Relaxed structures from a DFT study of the CsCl-type NiAl(110) / about 10 Å of melt-quenched W2N / CsCl-type NiAl(110) junction

They can include metastable forms and reference structures, such as a clean host or a free molecule. Learned potentials proposed many of the starting structures, and made any amorphous part.

One of the parted halves (40 Al, 24 N, 40 Ni and 48 W atoms), relaxed in r2SCAN with the first 32 atoms held:
152
Lattice="9.9204 0 0 3.3068 9.353 0 0 0 42" pbc="T T F"
Ni 1.653 1.169 6.5
Al 4.133 1.169 6.5
Ni 6.614 1.169 6.5
Al 9.094 1.169 6.5
Al 2.48 3.507 6.5
Ni 4.96 3.507 6.5
Al 7.44 3.507 6.5
Ni 9.92 3.507 6.5
Ni 3.307 5.846 6.5
Al 5.787 5.846 6.5
Ni 8.267 5.846 6.5
Al 10.747 5.846 6.5
Al 4.133 8.184 6.5
Ni 6.614 8.184 6.5
Al 9.094 8.184 6.5
Ni 11.574 8.184 6.5
Ni 0 0 8.525
Al 2.48 0 8.525
Ni 4.96 0 8.525
Al 7.44 0 8.525
Al 0.827 2.338 8.525
Ni 3.307 2.338 8.525
Al 5.787 2.338 8.525
Ni 8.267 2.338 8.525
Ni 1.653 4.676 8.525
Al 4.133 4.676 8.525
Ni 6.614 4.676 8.525
Al 9.094 4.676 8.525
Al 2.48 7.015 8.525
Ni 4.96 7.015 8.525
Al 7.44 7.015 8.525
Ni 9.92 7.015 8.525
Ni 6.615 1.157 10.545
Al 9.106 1.165 10.546
Ni 4.976 3.497 10.512
Al 7.439 3.508 10.535
Al 5.785 5.847 10.537
Ni 8.266 5.832 10.546
Al 10.75 5.845 10.548
Ni 3.302 5.865 10.502
Ni 6.601 8.175 10.531
Al 9.091 8.184 10.537
Ni 1.668 1.18 10.554
Al 4.129 1.171 10.565
Al 2.486 3.501 10.554
Ni 9.924 3.513 10.594
Al 4.13 8.199 10.553
Ni 11.577 8.199 10.563
Ni 8.235 2.323 12.508
Al 4.127 4.683 12.463
Al 7.424 7.034 12.545
Ni 9.909 7.018 12.529
Al 5.811 9.325 12.549
Ni 0.012 0.031 12.613
Al 5.783 2.292 12.561
Al 10.733 2.36 12.608
Ni 1.658 4.667 12.565
Ni 6.62 4.678 12.559
Al 9.108 4.657 12.639
Ni 4.954 7.027 12.581
Al 12.407 7.047 12.571
Ni 8.272 9.325 12.576
Al 10.757 9.348 12.637
Ni 3.268 2.341 12.68
Ni 4.81 3.497 14.387
Ni 1.622 1.001 14.499
Ni 3.345 5.705 14.475
Ni 8.174 5.904 14.491
Al 10.908 5.94 14.506
Al 4.194 1.11 14.618
Al 9.146 1.374 14.592
Al 7.348 3.474 14.551
Al 5.785 5.876 14.61
Al 9.152 8.171 14.612
Al 4.136 8.032 14.685
Ni 6.621 8.193 14.654
Ni 6.732 1.111 14.777
Al 2.316 3.385 14.773
Ni 11.622 8.293 14.753
Ni 9.701 3.984 15.164
N 5.81 3.973 15.872
W 9.573 6.411 16.645
N 2.795 3.176 16.696
W 9.934 0.147 16.752
W 2.459 1.081 16.84
W 4.128 4.79 16.751
W 7.22 4.969 16.913
W 2.498 6.882 16.914
W 5.886 2.289 16.97
N 9.199 4.416 16.966
W 7.922 8.882 16.966
W 8.531 2.465 17.082
W 5.586 7.391 17.083
W 10.603 9.152 17.119
W 11.124 4.23 17.472
N 7.763 6.925 17.618
N 4.249 1.26 17.99
N 5.562 5.533 18.053
N 10.703 7.376 18.1
N 2.844 5.185 18.292
W 3.319 2.938 18.73
W 0.842 1.763 18.91
N 8.874 2.588 19.031
W 4.13 8.447 18.98
W 5.957 3.934 19.274
N 10.311 4.959 19.281
W 8.969 7.481 19.384
W 8.246 0.754 19.454
W 5.721 0.886 19.47
W 6.506 9.32 19.469
W 11.875 6.437 19.632
W 6.483 6.622 19.624
W 8.345 4.352 20.019
N 4.897 2.667 20.34
N 12.478 8.388 20.286
W 11.221 3.785 20.564
N 10.184 1.736 20.914
N 10.253 7.083 20.971
W 3.798 4.288 21.234
W 3.844 7.186 21.482
W 9.683 8.964 21.737
W 4.168 1.5 21.771
W 6.991 2.466 21.789
W 1.687 0.815 21.899
W 6.147 5.214 21.9
W 8.669 6.191 21.974
W 6.676 8.048 22.039
W 8.918 0.321 22.081
W 11.476 5.858 22.222
W 9.601 3.103 22.431
N 4.694 0.001 22.964
N 5.205 6.83 22.971
W 2.388 3.218 23.317
N 10.151 6.702 23.509
W 5.274 3.327 23.843
W 3.577 5.744 23.985
W 11.737 8.077 24.021
W 8.591 7.816 24.05
W 4.569 8.462 24.07
W 6.948 1.103 24.276
W 7.95 3.822 24.32
W 6.624 6.12 24.345
W 3.458 0.994 24.395
W 9.935 1.415 24.471
N 10.444 3.406 24.464
N 3.629 3.913 24.769
W 10.532 5.318 24.787
N 5.194 1.522 25.042
N 8.452 5.598 25.145
N 1.713 0.614 25.247
N 8.224 2.076 25.298
N 12.085 6.247 25.326

One of the parted halves (40 Al and 40 Ni atoms), relaxed in r2SCAN with the first 32 atoms held:
80
Lattice="9.9204 0 0 3.3068 9.353 0 0 0 42" pbc="T T F"
Ni 1.352 1.096 32.846
Al 3.832 1.096 32.846
Ni 6.312 1.096 32.846
Al 8.792 1.096 32.846
Al 2.179 3.434 32.846
Ni 4.659 3.434 32.846
Al 7.139 3.434 32.846
Ni 9.619 3.434 32.846
Ni 3.006 5.772 32.846
Al 5.486 5.772 32.846
Ni 7.966 5.772 32.846
Al 10.446 5.772 32.846
Al 3.832 8.11 32.846
Ni 6.312 8.11 32.846
Al 8.792 8.11 32.846
Ni 11.273 8.11 32.846
Ni 3.006 2.265 34.871
Al 5.486 2.265 34.871
Ni 7.966 2.265 34.871
Al 10.446 2.265 34.871
Al 3.832 4.603 34.871
Ni 6.312 4.603 34.871
Al 8.792 4.603 34.871
Ni 11.273 4.603 34.871
Ni 4.659 6.941 34.871
Al 7.139 6.941 34.871
Ni 9.619 6.941 34.871
Al 12.099 6.941 34.871
Al 5.486 9.28 34.871
Ni 7.966 9.28 34.871
Al 10.446 9.28 34.871
Ni 12.926 9.28 34.871
Al 5.487 2.265 26.701
Al 10.448 2.266 26.704
Al 3.835 4.604 26.701
Al 8.795 4.604 26.701
Al 7.14 6.941 26.703
Al 12.098 6.942 26.698
Al 5.489 9.283 26.698
Al 10.447 9.279 26.703
Ni 3.006 2.268 26.879
Ni 7.969 2.263 26.879
Ni 6.315 4.604 26.877
Ni 11.276 4.602 26.879
Ni 4.658 6.946 26.876
Ni 9.619 6.943 26.88
Ni 7.968 9.278 26.88
Ni 12.928 9.281 26.879
Ni 1.357 1.094 28.824
Al 3.834 1.096 28.791
Ni 6.314 1.095 28.823
Al 8.794 1.095 28.793
Al 2.18 3.434 28.793
Ni 4.658 3.435 28.823
Al 7.139 3.434 28.79
Ni 9.62 3.433 28.824
Ni 3.005 5.774 28.822
Al 5.485 5.773 28.789
Ni 7.965 5.773 28.824
Al 10.445 5.771 28.791
Al 3.832 8.11 28.791
Ni 6.31 8.112 28.823
Al 8.792 8.11 28.793
Ni 11.273 8.106 28.822
Ni 3.007 2.265 30.819
Al 5.486 2.265 30.828
Ni 7.966 2.264 30.818
Al 10.447 2.264 30.829
Al 3.832 4.604 30.828
Ni 6.312 4.603 30.817
Al 8.792 4.602 30.829
Ni 11.272 4.602 30.819
Ni 4.659 6.941 30.817
Al 7.138 6.942 30.828
Ni 9.617 6.94 30.819
Al 12.099 6.941 30.829
Al 5.486 9.28 30.83
Ni 7.966 9.28 30.819
Al 10.446 9.278 30.829
Ni 12.925 9.28 30.819

One of the parted halves (56 Al, 24 N, 56 Ni and 48 W atoms), relaxed in r2SCAN with the first 32 atoms held:
184
Lattice="9.9204 0 0 3.3068 9.353 0 0 0 42" pbc="T T F"
Ni 1.653 1.169 6.5
Al 4.133 1.169 6.5
Ni 6.614 1.169 6.5
Al 9.094 1.169 6.5
Al 2.48 3.507 6.5
Ni 4.96 3.507 6.5
Al 7.44 3.507 6.5
Ni 9.92 3.507 6.5
Ni 3.307 5.846 6.5
Al 5.787 5.846 6.5
Ni 8.267 5.846 6.5
Al 10.747 5.846 6.5
Al 4.133 8.184 6.5
Ni 6.614 8.184 6.5
Al 9.094 8.184 6.5
Ni 11.574 8.184 6.5
Ni 0 0 8.525
Al 2.48 0 8.525
Ni 4.96 0 8.525
Al 7.44 0 8.525
Al 0.827 2.338 8.525
Ni 3.307 2.338 8.525
Al 5.787 2.338 8.525
Ni 8.267 2.338 8.525
Ni 1.653 4.676 8.525
Al 4.133 4.676 8.525
Ni 6.614 4.676 8.525
Al 9.094 4.676 8.525
Al 2.48 7.015 8.525
Ni 4.96 7.015 8.525
Al 7.44 7.015 8.525
Ni 9.92 7.015 8.525
Ni 6.595 1.177 10.549
Al 2.492 3.484 10.525
Ni 4.993 3.487 10.459
Ni 3.34 5.845 10.499
Al 10.761 5.838 10.527
Al 5.824 5.856 10.533
Ni 11.545 8.206 10.522
Ni 1.621 1.184 10.6
Al 4.102 1.182 10.565
Al 9.084 1.178 10.585
Al 7.463 3.512 10.57
Ni 9.951 3.503 10.576
Ni 8.295 5.84 10.553
Al 4.136 8.203 10.558
Ni 6.598 8.201 10.553
Al 9.08 8.201 10.566
Al 4.236 4.603 12.421
Al 2.503 7.042 12.447
Al 5.747 2.396 12.542
Ni 1.746 4.652 12.498
Al 2.421 0.017 12.623
Al 7.417 0.013 12.596
Ni 4.896 0.099 12.603
Ni 8.227 2.336 12.637
Ni 3.25 2.402 12.644
Al 9.14 4.645 12.618
Ni 6.654 4.74 12.602
Ni 5.024 6.994 12.577
Al 7.483 7.043 12.556
Ni 9.975 6.977 12.551
Ni 13.208 9.349 12.643
Al 10.705 2.355 12.705
Ni 3.424 5.758 14.173
Al 7.363 3.528 14.545
Al 10.858 5.75 14.502
Ni 11.704 8.03 14.521
Al 9.154 8.268 14.483
Al 3.878 1.203 14.616
Ni 6.358 1.317 14.581
Ni 8.398 5.951 14.587
Ni 6.689 8.142 14.557
Al 8.945 1.066 14.661
Ni 4.823 3.575 14.661
Al 4.229 8.064 14.734
Ni 1.424 1.145 14.815
Ni 9.772 3.395 14.896
Al 2.348 3.482 14.922
Al 5.846 5.811 14.853
N 5.682 2.346 16.205
W 3.24 5.885 16.487
W 10.294 7.307 16.645
W 8.191 4.636 16.736
W 2.466 0.142 16.834
W 5.205 0.37 16.787
W 7.588 7.307 16.768
W 7.708 1.871 16.91
W 12.718 8.785 16.932
W 10.779 4.713 16.981
W 5.639 4.035 17.288
N 10.679 9.238 17.417
W 10.357 2.173 17.463
N 6.85 5.819 17.975
W 5.035 7.198 18.047
N 2.394 1.527 18.209
W 2.978 3.636 18.166
N 5.172 0.841 18.709
W 12.031 6.539 18.764
N 3.366 8.271 18.817
W 8.925 5.876 18.91
W 9.556 8.427 19.016
W 8.064 3.063 19.195
N 4.682 4.192 19.174
W 6.831 9.148 19.384
N 9.983 2.083 19.505
W 8.664 0.302 19.55
W 10.658 4.133 19.748
W 5.113 2.366 19.912
W 6.233 5.25 19.902
N 6.158 7.296 20.002
W 2.325 2.06 20.238
W 4.125 7.566 20.597
W 3.382 4.922 20.674
N 10.462 8.74 20.752
W 10.786 6.642 21.104
N 13.113 9.293 21.326
W 9.687 2.008 21.557
W 8.477 4.949 21.556
N 8.599 7.068 21.635
W 6.888 2.425 21.73
W 8.597 9.189 21.759
W 2.028 0.367 22.114
W 6.549 7.274 22.069
W 3.852 2.44 22.451
W 5.619 4.622 22.529
W 11.36 9.044 22.54
W 11.325 4.183 22.558
N 3.511 4.555 22.73
N 9.32 3.535 22.792
N 6.503 0.952 23.053
N 0.739 1.42 23.272
W 2.893 6.529 23.307
N 7.415 5.47 23.38
N 5.095 6.58 23.44
W 9.209 6.964 23.56
N 12.819 8.436 23.88
W 7.462 9.328 24.259
N 4.149 2.026 24.444
W 8.911 4.32 24.484
W 2.047 1.878 24.647
W 6.161 2.337 24.568
W 5.139 8.246 24.581
W 9.31 0.884 24.733
W 3.671 4.1 24.802
W 5.985 5.434 25.002
W 11.116 8.102 25.092
N 9.006 8.227 25.111
W 11.185 5.378 25.155
N 10.065 2.678 25.475
N 7.424 0.924 25.558
N 7.257 3.744 25.587
Ni 3.586 6.549 26.074
Ni 8.955 6.708 26.286
Al 5.8 0.117 26.661
Ni 3.099 0.227 26.767
Al 3.99 9.147 26.929
Al 4.153 2.445 27.003
Ni 1.717 2.67 26.963
Al 5.927 7.169 26.953
Ni 6.691 2.598 27.132
Ni 8.276 0.274 27.221
Al 9.236 2.5 27.216
Al 7.631 4.889 27.182
Ni 5.044 4.707 27.254
Al 2.648 4.764 27.384
Ni 10.088 4.785 27.422
Al 11.197 7 27.404
Ni 5.133 1.228 28.731
Ni 9.977 8.466 28.808
Ni 10.096 1.15 28.926
Ni 5.098 8.318 28.896
Al 7.552 8.33 28.899
Al 2.612 1.288 29.005
Ni 6.625 6.026 28.996
Ni 8.384 3.703 29.082
Ni 3.527 3.561 29.153
Al 4.196 6.067 29.161
Al 9.121 6.141 29.152
Al 7.566 1.385 29.265
Al 10.902 3.485 29.33
Al 5.948 3.601 29.278
Al 12.515 8.314 29.313
Ni 11.693 5.869 29.364

One of the parted halves (24 Al and 24 Ni atoms), relaxed in r2SCAN with the first 32 atoms held:
48
Lattice="9.9204 0 0 3.3068 9.353 0 0 0 42" pbc="T T F"
Al 2.63 1.242 33.182
Ni 5.11 1.242 33.182
Al 7.59 1.242 33.182
Ni 10.07 1.242 33.182
Ni 3.456 3.581 33.182
Al 5.937 3.581 33.182
Ni 8.417 3.581 33.182
Al 10.897 3.581 33.182
Al 4.283 5.919 33.182
Ni 6.763 5.919 33.182
Al 9.243 5.919 33.182
Ni 11.723 5.919 33.182
Ni 5.11 8.257 33.182
Al 7.59 8.257 33.182
Ni 10.07 8.257 33.182
Al 12.55 8.257 33.182
Al 0.976 0.073 35.207
Ni 3.456 0.073 35.207
Al 5.937 0.073 35.207
Ni 8.417 0.073 35.207
Ni 1.803 2.412 35.207
Al 4.283 2.412 35.207
Ni 6.763 2.412 35.207
Al 9.243 2.412 35.207
Al 2.63 4.75 35.207
Ni 5.11 4.75 35.207
Al 7.59 4.75 35.207
Ni 10.07 4.75 35.207
Ni 3.456 7.088 35.207
Al 5.937 7.088 35.207
Ni 8.417 7.088 35.207
Al 10.897 7.088 35.207
Al 0.976 0.073 31.071
Al 5.936 0.073 31.071
Al 4.283 2.412 31.071
Al 9.243 2.412 31.071
Al 2.63 4.75 31.071
Al 7.59 4.75 31.071
Al 5.936 7.088 31.071
Al 10.897 7.088 31.071
Ni 3.456 0.073 31.275
Ni 8.417 0.073 31.275
Ni 1.803 2.412 31.275
Ni 6.763 2.411 31.275
Ni 10.07 4.75 31.274
Ni 5.11 4.75 31.274
Ni 3.456 7.088 31.274
Ni 8.417 7.088 31.275
